Relaxed point defects in Ti4N5 (C2/m)

Each is one defect in a periodic cell, named by the atoms that it adds and removes. Nearby atoms may have rearranged, and its site needn't be the most stable one. Unless it was free, the lattice is the bulk crystal's, which may come from another functional.

One interstitial He atom (HeN10Ti8), relaxed in r2SCAN with the lattice free:
19
Lattice="-4.9625 1.4837 0.0997 0.0001 -5.9343 0.0001 1.2255 4.4506 6.3604" pbc="T T T"
He -4.95 -1.424 0.127
N -1.609 -4.394 0.81
N -1.603 -1.419 0.812
Ti -2.91 -2.919 1.255
Ti -2.919 0.069 1.262
N -4.125 -1.42 2.133
N -4.149 1.541 2.069
Ti -0.566 -1.422 2.484
Ti -0.55 1.541 2.495
N -1.856 -2.908 3.257
N -1.856 0.06 3.256
Ti -3.161 -1.422 4.018
Ti -3.145 1.541 4.029
N 0.437 -1.421 4.445
N 0.414 1.539 4.381
Ti -0.792 0.05 5.251
Ti -0.801 3.038 5.258
N -2.108 1.537 5.701
N -2.103 4.514 5.703
